Relaxed structures from a DFT study of MeSO3H adsorbed on α-cristobalite SiO2(101) with 4.9 single silanols per nm²

They can include metastable forms and reference structures, such as a clean host or a free molecule. Learned potentials proposed many of the starting structures, and made any amorphous part.

A slab (CH20O67SSi32), relaxed in r2SCAN+rVV10 with the first 40 atoms held:
121
Lattice="12.8567 0 0 -2.0524 12.6918 0 0 0 29" pbc="T T F"
H 7.08 2.814 5
H 3.353 5.987 5
H -0.375 9.16 5
H 8.755 12.333 5
H 1.73 0.184 5.474
H 10.859 3.357 5.474
H 7.132 6.53 5.474
H 3.405 9.703 5.474
O 5.86 1.102 6.332
O 2.133 4.275 6.332
O 11.262 7.448 6.332
O 7.535 10.621 6.332
Si 6.589 2.542 6.355
Si 2.862 5.715 6.355
Si -0.866 8.888 6.355
Si 8.264 12.061 6.355
Si 2.254 0.294 6.843
O 9.267 0.518 6.773
Si 11.383 3.467 6.843
O 5.539 3.691 6.773
Si 7.656 6.64 6.843
O 1.812 6.864 6.773
Si 3.929 9.813 6.843
O 10.941 10.037 6.773
O 0 2.816 6.898
O 9.129 5.989 6.898
O 5.402 9.162 6.898
O 1.675 12.335 6.898
Si 5.232 0.017 7.345
O 2.383 1.84 7.29
Si 1.505 3.19 7.345
O 11.512 5.013 7.29
Si 10.634 6.363 7.345
O 7.785 8.186 7.29
Si 6.907 9.536 7.345
O 4.058 11.358 7.29
O 7.806 2.577 7.414
O 4.078 5.75 7.414
O 0.351 8.923 7.414
O 9.48 12.096 7.414
Si 5.381 4.892 7.849
Si 9.101 1.717 7.85
O 10.408 2.67 7.865
O 6.679 5.851 7.864
Si 1.651 8.066 7.856
O 2.954 9.02 7.863
Si 10.779 11.239 7.855
O -0.774 12.193 7.863
O 5.285 0.666 8.814
O 1.501 3.799 8.846
O 10.649 7.023 8.812
O 6.922 10.176 8.825
O 8.865 1.135 9.335
O 5.207 4.308 9.347
O 1.478 7.513 9.368
O 10.59 10.676 9.358
Si 4.6 0.4 10.239
O 9.243 5.335 10.24
O 1.759 11.679 10.193
Si 0.873 3.587 10.32
Si 9.992 6.771 10.257
O 5.47 8.527 10.263
Si 6.259 9.943 10.272
O 0.075 2.185 10.368
O 3.569 1.607 10.546
O 8.953 7.96 10.597
O 5.243 11.149 10.612
O -0.101 4.821 10.681
Si 9.386 1.329 10.857
Si 5.707 4.529 10.873
Si 1.947 7.73 10.905
Si 11.061 10.884 10.896
O 10.841 0.662 11.014
O 7.177 3.93 11.128
O -0.314 10.282 11.122
O 9.542 2.893 11.224
O 5.791 6.094 11.244
O 3.413 7.108 11.172
O 2.067 9.296 11.29
O -1.686 12.44 11.302
O 5.736 0.435 11.384
Si 12.34 1.102 11.43
O 2.075 3.579 11.416
Si 8.734 4.281 11.372
O 11.169 6.83 11.357
Si 4.968 7.474 11.392
O 7.423 9.961 11.395
Si 1.227 10.673 11.356
Si 3.409 2.718 11.702
Si 8.74 9.087 11.745
O 8.334 0.578 11.835
O 4.654 3.737 11.821
Si -0.387 5.974 11.791
O 10.023 10.066 11.832
Si 5.011 12.278 11.754
O 0.9 6.961 11.868
O 8.969 4.943 12.837
O 1.441 11.431 12.79
O 12.306 1.678 12.928
O 5.206 8.108 12.873
H 3.227 0.962 13.112
O 3.265 1.93 13.137
H 9.874 4.908 13.183
O -0.802 5.359 13.224
H 6.124 8.104 13.182
O 8.37 8.377 13.164
H 2.334 11.375 13.16
O 4.634 11.584 13.177
H 0.145 2.19 13.359
H 8.826 7.562 13.397
H 5.116 10.797 13.447
H 3.055 5.294 13.526
H -0.212 4.729 13.683
O 0.946 3.665 14.383
H 1.93 6.363 14.407
C 2.693 5.592 14.509
H 3.176 2.644 14.579
H 3.508 5.94 15.14
S 1.935 4.21 15.305
O 3.089 3.169 15.429
O 1.526 4.579 16.614

A slab (CH20O67SSi32), relaxed in r2SCAN+rVV10 with the first 40 atoms held:
121
Lattice="12.8567 0 0 -2.0524 12.6918 0 0 0 29" pbc="T T F"
H 7.08 2.814 5
H 3.353 5.987 5
H -0.375 9.16 5
H 8.755 12.333 5
H 1.73 0.184 5.474
H 10.859 3.357 5.474
H 7.132 6.53 5.474
H 3.405 9.703 5.474
O 5.86 1.102 6.332
O 2.133 4.275 6.332
O 11.262 7.448 6.332
O 7.535 10.621 6.332
Si 6.589 2.542 6.355
Si 2.862 5.715 6.355
Si -0.866 8.888 6.355
Si 8.264 12.061 6.355
Si 2.254 0.294 6.843
O 9.267 0.518 6.773
Si 11.383 3.467 6.843
O 5.539 3.691 6.773
Si 7.656 6.64 6.843
O 1.812 6.864 6.773
Si 3.929 9.813 6.843
O 10.941 10.037 6.773
O 0 2.816 6.898
O 9.129 5.989 6.898
O 5.402 9.162 6.898
O 1.675 12.335 6.898
Si 5.232 0.017 7.345
O 2.383 1.84 7.29
Si 1.505 3.19 7.345
O 11.512 5.013 7.29
Si 10.634 6.363 7.345
O 7.785 8.186 7.29
Si 6.907 9.536 7.345
O 4.058 11.358 7.29
O 7.806 2.577 7.414
O 4.078 5.75 7.414
O 0.351 8.923 7.414
O 9.48 12.096 7.414
Si 9.105 1.716 7.849
Si 10.783 11.24 7.849
O 10.404 2.676 7.865
Si 5.38 4.893 7.858
O 6.682 5.848 7.864
Si 1.645 8.064 7.851
O 2.953 9.014 7.865
O -0.775 12.198 7.861
O 5.255 0.661 8.824
O 1.535 3.844 8.817
O 10.623 7.006 8.825
O 6.941 10.156 8.834
O 8.917 1.109 9.335
O 1.394 7.493 9.34
O 10.615 10.668 9.346
O 5.218 4.337 9.37
O 0.037 2.203 10.208
Si 0.847 3.603 10.25
Si 4.596 0.412 10.271
O 9.171 5.402 10.311
Si 9.971 6.817 10.285
O 5.443 8.532 10.254
Si 6.268 9.926 10.279
O 1.776 11.678 10.25
O 3.574 1.618 10.606
O -0.164 4.817 10.579
O 8.98 8.035 10.635
O 5.264 11.157 10.581
Si 9.393 1.337 10.866
Si 5.646 4.553 10.921
Si 1.912 7.68 10.862
Si -1.763 10.917 10.874
O 3.379 7.034 11.003
O 10.869 0.748 11.131
O -0.302 10.289 11.144
O 9.498 2.92 11.175
O 7.12 3.954 11.223
O -1.629 12.491 11.212
O 5.748 6.115 11.319
O 2.057 9.24 11.253
O 5.761 0.443 11.394
Si 12.414 1.151 11.351
O 1.999 3.599 11.385
Si 8.681 4.289 11.373
O 11.159 6.818 11.38
Si 4.888 7.484 11.362
O 7.404 9.937 11.429
Si 1.252 10.634 11.383
Si 3.323 2.743 11.746
Si -0.4 5.93 11.732
Si 5.027 12.26 11.743
O 8.345 0.577 11.835
O 4.587 3.748 11.84
O 0.888 6.898 11.848
Si 8.78 9.158 11.803
O 10.018 10.194 11.825
O -0.217 1.839 12.812
O 4.999 8.224 12.801
O 1.493 11.302 12.849
O 9 4.848 12.893
H 9.944 4.983 13.091
O -0.812 5.18 13.127
O 4.687 11.515 13.149
H 0.685 1.788 13.158
O 2.959 2.031 13.164
H 2.401 11.262 13.181
H -0.417 4.317 13.298
O 8.721 8.515 13.276
H 5.035 10.623 13.269
H 3.381 1.19 13.37
H 5.42 7.726 13.521
H 7.968 7.964 13.543
H 8.098 4.757 14.204
O 6.773 6.911 14.388
O 7.584 4.707 15.068
H 9.366 6.907 15.381
S 7.151 6.122 15.552
C 8.638 6.826 16.187
O 6.199 5.953 16.595
H 8.389 7.818 16.56
H 8.997 6.19 16.992

A slab (CH20O67SSi32), relaxed in r2SCAN+rVV10 with the first 40 atoms held:
121
Lattice="12.8567 0 0 -2.0524 12.6918 0 0 0 29" pbc="T T F"
H 7.08 2.814 5
H 3.353 5.987 5
H -0.375 9.16 5
H 8.755 12.333 5
H 1.73 0.184 5.474
H 10.859 3.357 5.474
H 7.132 6.53 5.474
H 3.405 9.703 5.474
O 5.86 1.102 6.332
O 2.133 4.275 6.332
O 11.262 7.448 6.332
O 7.535 10.621 6.332
Si 6.589 2.542 6.355
Si 2.862 5.715 6.355
Si -0.866 8.888 6.355
Si 8.264 12.061 6.355
Si 2.254 0.294 6.843
O 9.267 0.518 6.773
Si 11.383 3.467 6.843
O 5.539 3.691 6.773
Si 7.656 6.64 6.843
O 1.812 6.864 6.773
Si 3.929 9.813 6.843
O 10.941 10.037 6.773
O 0 2.816 6.898
O 9.129 5.989 6.898
O 5.402 9.162 6.898
O 1.675 12.335 6.898
Si 5.232 0.017 7.345
O 2.383 1.84 7.29
Si 1.505 3.19 7.345
O 11.512 5.013 7.29
Si 10.634 6.363 7.345
O 7.785 8.186 7.29
Si 6.907 9.536 7.345
O 4.058 11.358 7.29
O 7.806 2.577 7.414
O 4.078 5.75 7.414
O 0.351 8.923 7.414
O 9.48 12.096 7.414
Si 9.109 1.72 7.853
O 10.408 2.677 7.864
Si 5.378 4.894 7.856
O 6.681 5.848 7.862
Si 1.649 8.064 7.853
O 2.952 9.021 7.863
Si 10.774 11.236 7.85
O -0.774 12.186 7.866
O 1.525 3.844 8.815
O 10.665 7.011 8.819
O 6.957 10.187 8.815
O 5.223 0.614 8.853
O 10.523 10.656 9.334
O 8.938 1.151 9.357
O 5.199 4.345 9.367
O 1.461 7.486 9.35
O 0.142 2.134 10.242
O 9.225 5.329 10.221
O 5.472 8.515 10.189
Si 6.275 9.92 10.242
Si 4.601 0.412 10.331
Si 0.874 3.579 10.261
Si 9.998 6.751 10.259
O 1.729 11.712 10.392
O -0.178 4.758 10.604
O 8.965 7.944 10.598
O 5.256 11.13 10.567
O 3.637 1.653 10.696
Si 9.437 1.364 10.886
Si 5.683 4.566 10.9
Si 1.929 7.693 10.888
Si 11.046 10.825 10.857
O -0.354 10.153 10.988
O 10.91 0.763 11.132
O 7.152 3.948 11.139
O 3.414 7.101 11.123
O -1.65 12.383 11.249
O 9.524 2.925 11.277
O 5.805 6.135 11.281
Si 4.953 7.501 11.35
O 2.03 9.252 11.285
O 5.798 0.394 11.43
Si 12.469 1.094 11.378
O 2.047 3.649 11.366
Si 8.702 4.31 11.375
O 11.157 6.771 11.386
O 7.415 9.929 11.385
Si 1.14 10.598 11.418
Si -0.388 5.894 11.743
Si 8.735 9.063 11.748
Si 5.088 12.245 11.722
O 8.39 0.562 11.829
Si 3.361 2.813 11.803
O 0.895 6.874 11.827
O 10.004 10.059 11.834
O 4.637 3.805 11.867
O -0.145 1.765 12.84
O 8.934 5.015 12.827
O 5.17 8.261 12.787
O 1.118 11.115 12.941
H 4.968 10.464 13.084
O 4.943 11.432 13.149
H 0.767 1.753 13.168
O 2.946 2.204 13.239
H 9.836 4.961 13.174
O -0.75 5.191 13.167
H 6.064 8.187 13.153
O 8.373 8.337 13.159
H 8.719 7.449 13.304
H 1.681 11.825 13.289
H -0.329 4.349 13.372
H 3.566 1.647 13.742
O 4.552 0.326 14.37
H 4.71 11.979 14.621
H 2.434 10.382 15.275
O 4.504 12.302 15.553
S 2.99 12.634 15.689
C 2.252 11.083 16.088
H 1.183 11.254 16.2
O 4.876 0.853 16.767
H 2.688 10.734 17.022

A slab (CH20O67SSi32), relaxed in r2SCAN+rVV10 with the first 40 atoms held:
121
Lattice="12.8567 0 0 -2.0524 12.6918 0 0 0 29" pbc="T T F"
H 7.08 2.814 5
H 3.353 5.987 5
H -0.375 9.16 5
H 8.755 12.333 5
H 1.73 0.184 5.474
H 10.859 3.357 5.474
H 7.132 6.53 5.474
H 3.405 9.703 5.474
O 5.86 1.102 6.332
O 2.133 4.275 6.332
O 11.262 7.448 6.332
O 7.535 10.621 6.332
Si 6.589 2.542 6.355
Si 2.862 5.715 6.355
Si -0.866 8.888 6.355
Si 8.264 12.061 6.355
Si 2.254 0.294 6.843
O 9.267 0.518 6.773
Si 11.383 3.467 6.843
O 5.539 3.691 6.773
Si 7.656 6.64 6.843
O 1.812 6.864 6.773
Si 3.929 9.813 6.843
O 10.941 10.037 6.773
O 0 2.816 6.898
O 9.129 5.989 6.898
O 5.402 9.162 6.898
O 1.675 12.335 6.898
Si 5.232 0.017 7.345
O 2.383 1.84 7.29
Si 1.505 3.19 7.345
O 11.512 5.013 7.29
Si 10.634 6.363 7.345
O 7.785 8.186 7.29
Si 6.907 9.536 7.345
O 4.058 11.358 7.29
O 7.806 2.577 7.414
O 4.078 5.75 7.414
O 0.351 8.923 7.414
O 9.48 12.096 7.414
Si 9.107 1.721 7.853
O 10.409 2.676 7.863
Si 5.376 4.892 7.853
O 6.68 5.846 7.864
Si 1.648 8.065 7.851
O 2.954 9.016 7.865
Si 10.779 11.239 7.851
O -0.774 12.191 7.865
O 5.26 0.646 8.828
O 1.542 3.834 8.822
O 10.674 7.004 8.823
O 6.91 10.148 8.841
O 5.174 4.318 9.349
O 1.422 7.492 9.344
O 8.928 1.165 9.359
O 10.575 10.671 9.351
O 0.125 2.122 10.213
O 9.191 5.332 10.197
Si 4.609 0.393 10.278
Si 0.88 3.554 10.258
Si 9.987 6.74 10.251
O 5.454 8.526 10.319
Si 6.262 9.931 10.304
O 1.773 11.665 10.257
O 3.583 1.6 10.604
O -0.17 4.735 10.597
O 8.975 7.948 10.587
O 5.281 11.163 10.648
Si 9.414 1.38 10.89
Si 5.651 4.525 10.884
Si 1.91 7.681 10.876
Si 11.066 10.855 10.882
O 10.888 0.771 11.124
O 7.129 3.914 11.102
O 3.371 7.034 11.074
O -0.325 10.216 11.096
O 9.527 2.948 11.276
Si 8.666 4.31 11.348
O 5.761 6.088 11.27
O 2.031 9.237 11.283
O -1.665 12.412 11.292
O 5.768 0.422 11.4
Si 12.438 1.116 11.37
O 2.031 3.588 11.393
O 11.139 6.724 11.391
Si 4.896 7.449 11.399
O 7.438 9.908 11.418
Si 1.218 10.631 11.375
Si -0.391 5.863 11.732
O 8.373 0.61 11.846
Si 3.352 2.721 11.751
O 4.617 3.725 11.837
O 0.863 6.879 11.824
Si 8.765 9.051 11.757
O 10.029 10.061 11.838
Si 5.059 12.294 11.797
O -0.19 1.838 12.816
O 8.854 5.048 12.795
O 1.453 11.389 12.789
O 4.947 8.051 12.902
H 0.705 1.771 13.177
O 3.002 2.001 13.168
H 9.728 4.962 13.196
O -0.686 5.152 13.172
H 8.566 7.334 13.169
O 8.561 8.3 13.183
H 5.768 8.424 13.236
H 3.415 1.147 13.339
H -0.419 4.229 13.264
O 4.91 11.645 13.268
H -1.159 8.638 13.355
H 4.063 11.237 13.473
H 1.028 11.039 13.597
C -1.186 8.325 14.397
O 1.442 8.501 14.363
H -1.149 7.241 14.488
H 1.703 7.61 14.638
H 10.779 8.721 14.881
O 0.209 10.435 15.003
S 0.202 9.013 15.229
O 0.29 8.491 16.552
